Relaxed structures: amorphous Ga30Ge28Se42

A learned potential made each cell by melting and quenching, and DFT then relaxed it at 0 K.

A cell of the glass, with its volume free (Ga30Ge28Se42), relaxed in r2SCAN+rVV10:
100
Lattice="13.6594 0 0 0 13.6594 0 0 0 13.6594" pbc="T T T"
Ge 1.748 4.795 0.147
Se 0.227 10.881 0.158
Ge 3.126 11.81 0.153
Se 5.495 5.591 0.26
Ge 8.74 8.11 0.339
Ge 1.563 7.339 0.613
Se 11.071 8.475 0.732
Ge 3.655 8.624 0.92
Ge 6.334 0.972 0.965
Ga 8.41 2.413 1.154
Se 9.877 12.319 1.282
Se 12.696 1.506 1.647
Ge 6.227 10.86 1.705
Ga 10.322 1.09 1.822
Se 4.368 2.099 1.788
Ge 5.381 7.36 1.955
Ga 5.321 4.231 2.39
Ge 7.377 8.707 2.366
Se 3.896 10.627 2.406
Se 1.599 4.06 2.659
Se 0.469 7.699 2.691
Se 7.73 4.147 2.827
Se 6.995 13.019 2.782
Se 2.118 13.187 3.148
Ga 13.051 3.354 3.271
Ga 13.611 0.244 3.594
Se 11.316 5.013 3.647
Se 12.594 11.686 3.716
Ga 10.285 12.196 3.711
Ge 4.439 6.016 3.784
Ga 1.971 6.257 3.84
Ga 3.745 0.991 4.012
Se 9.729 0.81 4.248
Se 8.089 7.312 4.326
Se 11.556 8.494 4.823
Ge 5.776 13.496 4.845
Se 8.66 10.871 4.854
Se 1.597 9.631 5.172
Se 13.46 1.97 5.308
Ge 7.624 4.037 5.303
Se 3.275 2.795 5.45
Ga 12.347 6.319 5.485
Ge 6.139 6.082 5.571
Ga 10.047 4.116 5.67
Ga 13.045 10.273 5.73
Ga 11.117 1.993 5.917
Ga 9.337 8.781 5.851
Se 5.151 9.816 5.912
Ge 6.882 1.76 5.978
Se 0.929 5.676 6.054
Ga 6.739 11.712 6.36
Ga 2.856 9.812 7.119
Ge 4.773 2.221 7.222
Ga 5.628 7.806 7.259
Se 11.303 5.348 7.441
Se 10.636 0.458 7.786
Ge 8.213 0.97 7.938
Ge 12.333 11.028 7.935
Se 4.702 4.504 7.991
Ga 1.131 6.858 8.237
Ge 9.122 8.763 8.262
Se 1.375 1.012 8.373
Se 3.375 7.76 8.498
Ge 7.862 12.211 8.599
Se 4.463 12.161 8.719
Ga 10.942 7.322 8.801
Se 13.06 8.637 8.786
Ga 3.762 0.884 9.026
Ge 10.02 10.949 8.992
Se 8.471 3.257 9.067
Ge 2.295 11.042 9.112
Ga 0.373 12.49 9.066
Ge 6.871 8.554 9.188
Ga 6.285 4.384 9.705
Se 12.367 2.965 9.941
Ge 6.257 11.01 10.113
Ga 11.109 0.924 10.285
Se 1.23 5.593 10.276
Ga 0.607 1.581 10.641
Se 6.712 6.556 10.717
Se 10.826 6.351 11.023
Ga 2.398 9.489 10.972
Se 12.89 13.181 11.141
Ga 12.827 4.983 11.309
Ga 4.096 1.23 11.355
Ga 8.181 2.499 11.392
Ge 10.557 10.405 11.401
Se 9.24 0.416 11.674
Se 5.831 3.05 11.711
Ga 11.856 8.375 11.933
Se 8.349 9.569 12.066
Se 2.057 1.935 12.44
Ge 0.555 8.805 12.528
Ge 4.219 9.761 12.525
Ge 6.24 11.172 12.742
Se 9.168 4.009 13.044
Ga 7.753 6.024 12.996
Ge 5.037 13.305 13.024
Se 12.944 4.808 13.633
Ga 11.479 10.96 13.654

A cell of the glass, with its volume free (Ga30Ge28Se42), relaxed in r2SCAN+rVV10:
100
Lattice="13.5796 0 0 0 13.5796 0 0 0 13.5796" pbc="T T T"
Ge 3.938 7.22 0.068
Ga 0.319 9.688 0.269
Se 10.721 12.79 0.308
Ga 0.873 3.432 0.397
Ge 7.973 6.236 0.36
Ga 8.481 0.253 0.542
Se 7.866 10.087 0.497
Se 0.095 5.724 0.621
Ga 7.135 3.979 0.66
Se 0.849 12.099 0.658
Ga 10.199 10.479 1.077
Ge 3.174 3.401 1.264
Ga 2.095 6.809 1.566
Se 5.942 7.316 1.555
Se 9.687 6.351 1.986
Se 13.213 2.143 2.108
Ga 6.85 11.439 2.228
Se 4.396 11.663 2.17
Se 3.62 1.457 2.5
Se 1.358 8.967 2.506
Se 7.927 13.451 2.748
Se 6.795 3.662 3.059
Se 3.025 5.075 3.103
Ge 3.904 9.349 3.111
Ga 5.425 5.649 3.317
Se 10.87 9.6 3.328
Ga 1.435 1.203 3.466
Ga 8.87 4.924 3.794
Se 1.248 12.492 3.937
Ge 12.83 3.821 3.966
Se 10.407 2.94 4.062
Se 6.879 9.845 4.062
Ga 0.004 6.598 4.205
Ga 9.021 8.787 4.831
Se 11.336 13.266 4.889
Ga 11.489 10.979 5.256
Se 6.296 13.457 5.434
Ga 8.358 6.525 5.533
Se 5.763 6.74 5.482
Se 0.463 2.262 5.627
Se 11.425 6.537 5.727
Se 3.592 10.399 5.661
Se 4.276 3.292 5.854
Ga 5.934 11.09 5.894
Ga 2.381 12.719 5.948
Se 13.454 9.65 6.091
Se 1.679 6.066 6.283
Ge 4.247 0.87 6.38
Ge 10.257 2.698 6.509
Se 7.83 2.712 6.634
Ga 2.027 3.773 6.736
Se 9.829 10.118 6.797
Ge 11.074 0.386 7.137
Ga 11.591 8.432 7.267
Ga 10.784 4.895 7.418
Ge 5.097 5.281 7.401
Ga 7.221 0.476 7.685
Ge 3.224 9.11 7.852
Se 8.812 6.204 8.017
Se 6.736 10.508 8.018
Ge 1.107 10.312 8.144
Ga 3.091 6.624 8.245
Ge 1.584 12.714 8.189
Ga 7.197 4.39 8.314
Ge 9.254 12.981 8.53
Ge 13.058 0.257 8.689
Se 5.011 0.982 8.72
Se 12.715 4.626 8.874
Se 2.371 3.154 9.124
Ge 4.684 10.492 9.233
Ga 3.609 12.678 9.601
Ga 0.089 2.449 9.679
Ge 11.701 8.252 9.692
Ge 13.502 9.832 10.2
Ge 9.036 10.961 10.189
Se 10.075 1.048 10.304
Ga 2.481 5.419 10.354
Ge 6.283 6.938 10.423
Se 6.811 3.591 10.536
Ge 12.871 12.235 10.579
Ge 12.112 6.086 10.75
Ge 5.587 9.342 11.155
Se 9.97 5.155 11.312
Ge 10.04 9.039 11.303
Ga 8.068 1.793 11.402
Ge 10.611 12.39 11.452
Ge 8.493 7.054 11.632
Ge 4.54 5.713 11.789
Ga 0.726 6.248 11.814
Ga 7.229 11.105 11.802
Ge 1.316 8.682 11.879
Se 3.278 13.445 11.958
Ga 0.825 13.329 12.099
Se 13.458 2.117 12.155
Se 6.74 13.515 12.43
Ge 3.59 9.345 12.515
Se 4.918 3.554 13.159
Se 9.017 2.548 13.571
Se 11.602 8.88 13.561
Ga 3.176 11.496 13.569

A cell of the glass, with its volume free (Ga30Ge28Se42), relaxed in r2SCAN+rVV10:
100
Lattice="13.5667 0 0 0 13.5667 0 0 0 13.5667" pbc="T T T"
Se 5.377 6.738 0.118
Ge 3.978 3.02 0.194
Se 9.295 12.281 0.524
Se 9.255 5.235 1.026
Se 11.19 2.044 1.077
Ga 7.464 10.853 1.207
Ga 11.729 5.106 1.428
Se 8.572 8.769 1.501
Ga 11.131 10.926 1.739
Se 12.932 12.579 1.782
Ga 9.431 0.685 1.898
Ge 0.322 4.026 1.949
Se 7.481 2.069 2.003
Ge 1.578 8.348 2.006
Se 3.957 9.098 2.047
Se 4.272 3.113 2.635
Se 12.191 8.72 2.57
Se 2.768 12.767 2.56
Ge 5.651 7.215 2.703
Ge 1.522 6.001 2.788
Ga 12.19 1.008 3.021
Ga 8.732 3.888 3.05
Se 6.32 11.815 3.141
Ga 3.818 5.578 3.388
Ge 2.701 1.477 3.68
Ge 11.776 6.446 3.652
Ga 4.029 10.923 3.707
Ga 0.724 11.994 3.745
Ge 0.389 2.465 3.84
Ge 0.528 9.548 3.871
Ge 10.12 11.237 4.128
Se 10.064 0.143 4.239
Se 10.595 3.566 4.504
Se 7.375 5.277 4.53
Ga 7.804 10.736 4.79
Ge 0.285 5.977 4.95
Se 10.064 7.481 5.204
Se 6.628 8.695 5.658
Se 0.278 13.306 5.704
Ga 9.438 5.196 5.811
Ge 3.715 1.456 5.904
Ge 3.807 5.273 5.856
Ge 0.452 8.244 5.949
Se 6.064 1.839 6.013
Ge 13.565 3.644 6.012
Ge 3.434 10.887 6.144
Ga 5.904 4.209 6.279
Se 11.125 10.986 6.437
Ge 2.432 3.43 6.528
Ga 11.718 8.494 6.725
Se 7.293 12.252 6.662
Ga 2.485 13.07 6.66
Ga 5.611 10.54 7.053
Ge 2.354 9.028 7.335
Ga 3.174 6.729 7.665
Ga 9.355 11.987 7.864
Ga 7.068 7.835 7.977
Se 9.203 4.637 8.159
Se 9.838 0.738 8.257
Ge 6.856 5.306 8.267
Se 0.795 6.301 8.735
Ga 2.414 2.782 8.841
Se 1.693 0.373 8.971
Ge 12.487 0.359 9.02
Se 11.359 7.878 9.142
Se 12.025 3.088 9.171
Ge 7.853 1.895 9.3
Ge 9.069 8.569 9.289
Se 5.651 9.544 9.274
Se 13.041 11.043 9.392
Ga 1.741 10.178 9.475
Ge 0.549 4.082 9.792
Se 4.231 6.578 9.946
Se 6.484 13.338 9.891
Se 9.37 10.862 10.103
Ga 10.409 5.696 10.198
Se 4.203 2.706 10.424
Ga 5.756 4.724 10.41
Ge 2.876 12.337 10.448
Ga 7 11.112 10.595
Ga 2.04 6.721 10.889
Ga 4.582 0.427 11.213
Se 8.401 7.181 11.193
Ge 11.213 3.645 11.516
Se 12.06 0.358 11.601
Se 9.027 2.328 11.625
Se 1.967 8.979 11.711
Ga 12.987 11.647 11.682
Ge 0.792 4.979 12.051
Se 1.619 12.304 12.607
Ga 0.578 0.987 12.662
Se 6.108 10.376 12.746
Ge 5.835 4.494 12.86
Se 12.579 6.452 12.897
Se 11.795 9.999 12.966
Ga 7.299 8.175 13.149
Se 4.875 0.792 13.546
Ge 1.47 3.157 13.528
Ga 7.947 3.435 13.523
Ga 0.197 8.592 13.505

A cell of the glass, with its volume free (Ga30Ge28Se42), relaxed in r2SCAN+rVV10:
100
Lattice="13.5294 0 0 0 13.5294 0 0 0 13.5294" pbc="T T T"
Se 3.815 5.55 0.01
Se 12.887 7.493 0.282
Ge 7.117 3.987 0.47
Se 5.015 2.528 0.692
Ga 1.021 13.482 0.728
Ge 11.109 2.065 0.808
Se 9.929 10.304 0.784
Se 9.134 6.394 0.854
Ga 0.524 9.48 1.05
Ge 12.397 4.126 1.07
Ge 8.749 2.378 1.537
Se 6.563 12.156 1.493
Se 12.174 13.453 1.539
Ga 5.039 0.386 1.747
Ga 1.135 3.479 1.691
Se 2.796 9.068 1.876
Ga 8.405 0.095 2.234
Ge 2.978 5.022 2.226
Se 2.908 12.856 2.243
Ge 10.732 5.396 2.342
Ge 5.036 3.783 2.818
Se 5.874 7.352 2.804
Ga 12.39 7.061 2.877
Se 12.575 9.523 3.157
Ga 10.203 10.495 3.18
Ge 9.101 3.933 3.404
Ga 6.993 5.214 3.498
Ga 3.249 7.077 3.564
Ga 12.812 0.529 3.798
Se 5.252 1.545 4.043
Se 0.959 2.377 3.971
Ge 9.514 12.638 4.188
Ga 2.823 0.661 4.31
Se 9.185 8.517 4.304
Ga 6.765 8.859 4.433
Se 0.607 6.564 4.515
Se 0.599 12.147 4.474
Se 5.848 11.152 4.685
Ge 10.997 0.755 5.269
Ge 0.442 9.848 5.276
Ge 9.927 2.927 5.457
Ga 0.091 4.483 5.678
Ge 3.617 8.533 5.669
Ge 7.718 12.312 5.848
Se 4.513 4.493 5.915
Ge 6.578 5.658 5.911
Ge 6.511 1.053 6.378
Ge 2.87 12.984 6.369
Se 5.986 7.941 6.542
Ga 11.43 4.34 6.716
Ga 9.819 8.806 6.687
Se 11.911 10.177 6.733
Ge 4.228 10.842 6.652
Ge 8.213 2.645 7.141
Se 1.743 3.561 7.325
Ge 12.121 0.18 7.41
Ge 9.944 6.333 7.524
Ge 4.511 0.664 7.713
Se 2.457 7.606 7.691
Se 8.572 10.815 7.661
Ga 3.335 5.323 7.752
Ge 7.826 5.035 7.904
Ga 1.021 13.171 7.953
Se 11.837 2.484 8.481
Ga 10.297 12.573 8.565
Ge 8.759 0.953 8.848
Se 5.238 12.214 8.83
Se 1.361 10.842 9.036
Ga 12.552 10.007 9.164
Ga 0.499 2.972 9.347
Ge 3.79 2.308 9.477
Ga 3.861 7.881 9.731
Se 5.88 9.177 9.677
Ge 10.677 6.848 9.781
Se 12.861 7.727 9.85
Se 1.658 0.926 9.991
Se 4.303 5.467 10.023
Ga 6.871 13.527 9.987
Ge 6.795 5.298 10.171
Se 11.276 11.51 10.46
Ga 9.396 2.467 10.671
Se 0.697 4.707 10.892
Se 10.264 4.891 11.116
Se 9.44 8.497 11.127
Ga 7.127 7.57 11.166
Se 5.514 1.562 11.287
Ga 2.124 10.78 11.389
Se 7.874 11.698 11.358
Ge 7.233 3.302 11.585
Se 2.365 8.343 11.577
Ga 5.774 10.552 11.761
Se 11.378 1.641 11.938
Ga 12.355 4.03 12.158
Se 3.954 11.946 12.295
Se 0.337 11.357 13.023
Se 6.218 8.653 13.237
Se 1.503 2.017 13.285
Ga 10.456 8.101 13.441
Ga 3.859 7.907 13.51
Ga 8.84 12.517 13.485

A cell of the glass, with its volume free (Ga30Ge28Se42), relaxed in r2SCAN+rVV10:
100
Lattice="13.4655 0 0 0 13.4655 0 0 0 13.4655" pbc="T T T"
Ge 4.858 4.368 0.174
Ga 4.205 1.926 0.405
Se 10.998 6.455 0.491
Ge 8.748 0.185 0.594
Ga 8.652 5.74 0.633
Ga 2.056 10.239 0.628
Ge 10.158 2.199 0.746
Se 2.529 12.59 1.036
Se -0.001 9.357 1.405
Ga 2.712 6.354 1.641
Se 2.171 2.535 1.651
Se 8.335 3.57 1.745
Se 3.719 8.698 1.652
Ge 12.339 2.349 1.922
Ga 8.792 9.355 2.011
Ga 11.95 4.821 2.09
Se 7.547 7.276 2.137
Se 5.636 1.366 2.293
Se 4.66 5.197 2.525
Ga 7.466 13.14 2.624
Se 0.632 6.039 2.891
Se 6.92 10.675 2.866
Ge 1.849 0.487 3.161
Se 10.521 9.154 3.667
Ge 10.236 11.707 3.996
Ga 8.947 3.768 4.156
Ge 1.307 3.997 4.238
Ge 4.174 1.187 4.251
Se 10.657 5.493 4.253
Ga 8.904 7.216 4.284
Ga 3.857 3.694 4.514
Se 3.276 11.289 4.636
Se 9.796 1.582 4.773
Se 12.665 2.831 4.835
Se 12.7 11.934 4.857
Ge 7.47 0.276 4.974
Se 4.71 7.418 5.063
Se 1.065 8.646 5.395
Ge 6.843 10.414 5.353
Se 7.129 4.391 5.552
Ge 5.221 12.373 5.554
Ga 7.068 7.932 5.728
Ga 6.101 2.174 5.844
Ga 13.107 0.707 5.926
Ga 3.384 9.267 5.912
Se 8.78 11.807 6.044
Se 1.232 5.175 6.445
Ga 3.889 5.406 6.416
Ga 13.134 10.255 6.572
Se 1.908 1.189 6.738
Ga 9.716 1.903 7.223
Se 11.702 8.266 7.251
Ga 0.631 7.395 7.494
Se 10.391 4.217 7.813
Se 11.703 0.594 7.854
Ga 1.145 3.223 8.024
Ge 4.921 12.516 7.995
Ge 5.794 1.35 8.124
Se 7.609 7.614 8.076
Se 3.704 9.255 8.331
Ga 2.542 12.913 8.419
Se 0.722 11.202 8.57
Ge 8.149 0.93 8.814
Ga 12.344 2.892 8.809
Ge 3.619 5.965 8.815
Ga 8.415 5.362 8.862
Se 10.25 10.925 9.125
Ga 5.42 7.536 9.238
Ge 6.115 10.81 9.413
Ge 2.005 7.757 9.515
Ga 10.897 8.593 9.529
Ge 2.875 3.809 9.643
Ga 8.16 12.145 9.881
Ge 4.907 2.597 9.972
Ga 12.39 11.253 10.225
Ge 6.787 4.198 10.353
Se 2.021 0.536 10.612
Se 13.339 5.522 10.633
Se 9.63 6.822 10.56
Ge 8.326 2.373 10.775
Se 12.115 1.905 11.02
Se 12.772 8.962 11.068
Ge 4.994 11.943 11.305
Ge 4.291 0.86 11.646
Ge 1.456 4.037 11.671
Ga 11.224 5.379 11.738
Se 6.389 7.817 11.685
Se 3.055 10.254 11.762
Ge 10.305 3.129 11.935
Ge 8.524 11.83 12.415
Se 12.232 12.361 12.393
Se 7.108 1.16 12.515
Ge 6.782 5.49 12.463
Se 2.97 5.764 12.749
Ga 0.958 0.105 12.843
Ga 4.852 9.124 12.981
Ga 12.026 10.031 13.15
Se 9.575 9.658 13.195
Ge 0.317 2.445 13.293
Se 6.167 11.288 13.336

A cell of the glass, with its volume free (Ga30Ge28Se42), relaxed in r2SCAN+rVV10:
100
Lattice="13.6391 0 0 0 13.6391 0 0 0 13.6391" pbc="T T T"
Se 1.125 10.002 0.085
Ga 8.893 6.44 0.165
Ga 13.409 2.651 0.273
Se 6.412 6.508 0.315
Ga 2.961 8.354 0.499
Se 1.776 6.172 0.74
Ga 3.768 1.634 0.803
Ga 9.07 13.234 0.768
Se 9.432 1.976 0.863
Se 11.849 4.465 0.963
Ge 5.55 9.895 1.697
Ge 1.559 1.769 1.818
Ge 4.39 12.003 1.924
Se 0.677 13.172 2.014
Ga 13.445 5.817 2.19
Se 5.729 1.994 2.363
Se 9.075 5.69 2.517
Se 9.036 9.618 2.577
Ga 6.83 6.929 2.736
Se 3.699 8.627 2.772
Ge 11.819 2.713 2.921
Se 12.603 8.003 2.936
Ge 2.264 11.042 3.016
Ga 6.052 13.325 3.129
Se 8.574 13.235 3.199
Ga 10.218 7.668 3.364
Ge 6.825 9.268 3.715
Ge 0.153 4.263 4.05
Ge 4.389 2.989 4.137
Ge 1.876 2.516 4.157
Se 5.767 5.066 4.269
Ga 9.479 11.251 4.34
Se 11.817 10.975 4.427
Se 13.009 0.568 5.181
Ge 11.429 3.675 5.171
Se 2.19 7.277 5.306
Ge 3.191 11.574 5.333
Ge 5.199 13.051 5.382
Ga 12.579 8.044 5.494
Ga 4.39 6.392 5.682
Ge 0.181 5.865 5.84
Se 10.107 7.775 5.837
Se 4.71 1.677 6.244
Ga 1.574 1.116 6.269
Ga 11.94 12.365 6.374
Se 5.878 8.158 6.539
Se 8.421 1.137 6.58
Ga 10.449 5.479 6.555
Se 8.629 10.977 6.604
Ge 11.898 1.911 6.983
Ge 3.995 9.936 7.028
Ga 6.938 12.669 6.973
Ge 2.038 12.496 7.378
Ge 13.497 9.081 7.533
Ge 2.205 8.321 7.618
Ga 9.987 13.086 7.597
Se 4.284 4.946 7.679
Ga 0.509 4.752 7.936
Se 8.309 4.98 7.892
Ge 13.51 11.481 8.007
Ga 6.69 1.778 8.088
Se 0.55 2.373 8.153
Ga 6.238 6.42 8.202
Se 11.817 5.272 8.712
Ge 2.392 6.116 8.786
Ge 3.795 11.544 8.911
Ga 12.302 7.628 9.15
Se 6.989 10.271 9.329
Ge 6.031 12.506 9.367
Se 9.932 8.238 9.516
Se 3.688 1.872 9.903
Ge 5.808 3.148 9.979
Ga 8.859 6.092 10.008
Ge 9.571 13.124 10.071
Se 6.578 6.726 10.54
Se 3.305 9.712 10.484
Ge 13.157 11.372 10.455
Se 10.874 1.486 10.77
Se 3.256 5.987 11.007
Ga 7.39 13.308 11.221
Ga 1.047 9.716 11.31
Ge 10.781 11.39 11.341
Se 13.3 7.664 11.4
Ga 6.868 9.177 11.404
Ga 2.914 3.433 11.461
Se 0.552 13.35 11.51
Se 0.458 3.592 11.633
Ge 9.388 9.329 11.747
Se 6.905 1.944 11.9
Se 9.783 4.969 11.963
Ga 1.072 5.866 12.106
Ga 9.199 2.578 12.206
Ga 12.218 0.768 12.823
Ge 5.307 8.662 13.242
Se 7.368 12.035 13.271
Se 3.962 13.013 13.343
Se 4.236 3.679 13.369
Se 10.478 8.17 13.514
Se 11.249 12.261 13.603
Ga 1.601 12.415 13.556
